Relaxed crystal structures

NbSbO4 (Pna21), relaxed in HSE06:
{"group": "Pna2_1", "cell": {"a": 5.578, "b": 4.978, "c": 11.871}, "sites": [["Sb", "4a", 0.9783, 0.0583, 0.004], ["Nb", "4a", 0.3882, 0.0078, 0.255], ["O", "4a", 0.3253, 0.1643, 0.104], ["O", "4a", 0.1142, 0.7354, 0.2123], ["O", "4a", 0.081, 0.222, 0.3108], ["O", "4a", 0.3397, 0.835, 0.4148]]}

SnNbO3F (Pna21), relaxed in HSE06:
{"group": "Pna2_1", "cell": {"a": 5.67, "b": 4.982, "c": 12.441}, "sites": [["Sn", "4a", 1.0565, 0.0029, 0.008], ["Nb", "4a", 0.4234, 0.0043, 0.2213], ["O", "4a", 0.3768, 0.1597, 0.077], ["O", "4a", 0.1007, 0.7899, 0.17], ["O", "4a", 0.1579, 0.2807, 0.2648], ["F", "4a", 0.3529, 0.8444, 0.3636]]}

CaNbO3F (Pna21), relaxed in HSE06:
{"group": "Pna2_1", "cell": {"a": 5.429, "b": 5.513, "c": 10.395}, "sites": [["Ca", "4a", 1.0545, -0.0153, 0.008], ["Nb", "4a", 0.5073, -0.0315, 0.2431], ["O", "4a", 0.3846, 0.1733, 0.1281], ["O", "4a", 0.2701, 0.6931, 0.1566], ["O", "4a", 0.1312, 0.3474, 0.3714], ["F", "4a", 0.2575, 0.837, 0.3813]]}

InNbO2F2 (Pna21), relaxed in HSE06:
{"group": "Pna2_1", "cell": {"a": 5.589, "b": 5.171, "c": 13.174}, "sites": [["In", "4a", 0.0311, 0.9568, 0.01], ["Nb", "4a", 0.4532, -0.0045, 0.2411], ["F", "4a", 0.4117, 0.1303, 0.0969], ["O", "4a", 0.1487, 0.7662, 0.1963], ["O", "4a", 0.1742, 0.2616, 0.2702], ["F", "4a", 0.4062, 0.8701, 0.3778]]}

SnNbO3F (Pna21), relaxed in HSE06:
{"group": "Pna2_1", "cell": {"a": 5.778, "b": 5.168, "c": 11.992}, "sites": [["Sn", "4a", 1.0369, 0.057, 0.004], ["Nb", "4a", 0.3926, 0.0273, 0.2548], ["O", "4a", 0.3566, 0.1408, 0.0968], ["F", "4a", 0.1204, 0.7524, 0.1969], ["O", "4a", 0.1371, 0.2588, 0.2909], ["O", "4a", 0.3556, 0.8412, 0.3838]]}

SnNb2SbO7F (P21), relaxed in HSE06:
{"group": "P2_1", "cell": {"a": 5.001, "b": 12.194, "c": 5.622, "beta": 91.27}, "sites": [["Sb", "2a", 0.0775, 0.004, 0.9464], ["Sn", "2a", 0.5266, 0.9859, 0.459], ["Nb", "2a", -0.0202, 0.27, 0.4004], ["Nb", "2a", 0.4733, 0.2618, 0.9067], ["F", "2a", 0.1488, 0.1239, 0.3496], ["O", "2a", 0.3335, 0.1202, 0.856], ["O", "2a", 0.733, 0.2258, 0.1346], ["O", "2a", 0.7711, 0.2309, 0.6382], ["O", "2a", 0.2217, 0.3206, 0.102], ["O", "2a", 0.2819, 0.3233, 0.5938], ["O", "2a", 0.8253, 0.4213, 0.3538], ["O", "2a", 0.6485, 0.4239, 0.8644]]}

SnNbO3F (P21/c), relaxed in HSE06:
{"group": "P2_1/c", "cell": {"a": 12.636, "b": 4.891, "c": 5.589, "beta": 94.27}, "sites": [["Sn", "4e", 0.3397, 0.4808, 0.2936], ["Nb", "4e", 0.1084, 0.0085, 0.337], ["O", "4e", 0.2388, 0.1706, 0.4286], ["O", "4e", 0.1452, 0.784, 0.0959], ["O", "4e", 0.9586, 0.8055, 0.3498], ["F", "4e", 0.4278, 0.1754, 0.134]]}

NbSbO4 (P21/c), relaxed in HSE06:
{"group": "P2_1/c", "cell": {"a": 12.056, "b": 4.855, "c": 5.617, "beta": 92.31}, "sites": [["Sb", "4e", 0.3685, 0.452, 0.3233], ["Nb", "4e", 0.1133, 0.0063, 0.3299], ["O", "4e", 0.2502, 0.1711, 0.4045], ["O", "4e", 0.1514, 0.7871, 0.0838], ["O", "4e", 0.9569, 0.8062, 0.3514], ["O", "4e", 0.4443, 0.1767, 0.126]]}

GeNbO3F (P21/c), relaxed in HSE06:
{"group": "P2_1/c", "cell": {"a": 12.686, "b": 4.835, "c": 5.599, "beta": 90.63}, "sites": [["Ge", "4e", 0.3354, 0.4509, 0.327], ["Nb", "4e", 0.1081, 0.0069, 0.3249], ["O", "4e", 0.2365, 0.1819, 0.3852], ["O", "4e", 0.1457, 0.782, 0.0794], ["O", "4e", 0.9602, 0.8031, 0.3562], ["F", "4e", 0.4132, 0.197, 0.113]]}

SnNbO3F (Cc), relaxed in HSE06:
{"group": "Cc", "cell": {"a": 12.906, "b": 4.988, "c": 5.669, "beta": 101.76}, "sites": [["Sn", "4a", 0.008, 0.7529, 0.947], ["Nb", "4a", 0.2175, 0.7538, 0.6776], ["O", "4a", 0.0746, 0.9099, 0.6581], ["O", "4a", 0.1657, 0.539, 0.9748], ["O", "4a", 0.2587, 0.0283, 0.9634], ["F", "4a", 0.3577, 0.5983, 0.8041]]}

SnNbO3F (Pna21), relaxed in HSE06:
{"group": "Pna2_1", "cell": {"a": 5.85, "b": 6.944, "c": 10.387}, "sites": [["Sn", "4a", 0.1162, 0.0017, 0.04], ["Nb", "4a", 0.5046, 0.9142, 0.2698], ["O", "4a", 0.396, 0.0902, 0.1571], ["O", "4a", 0.217, 0.7445, 0.188], ["O", "4a", 0.1681, 0.4382, 0.3817], ["F", "4a", 0.3258, 0.8154, 0.4189]]}
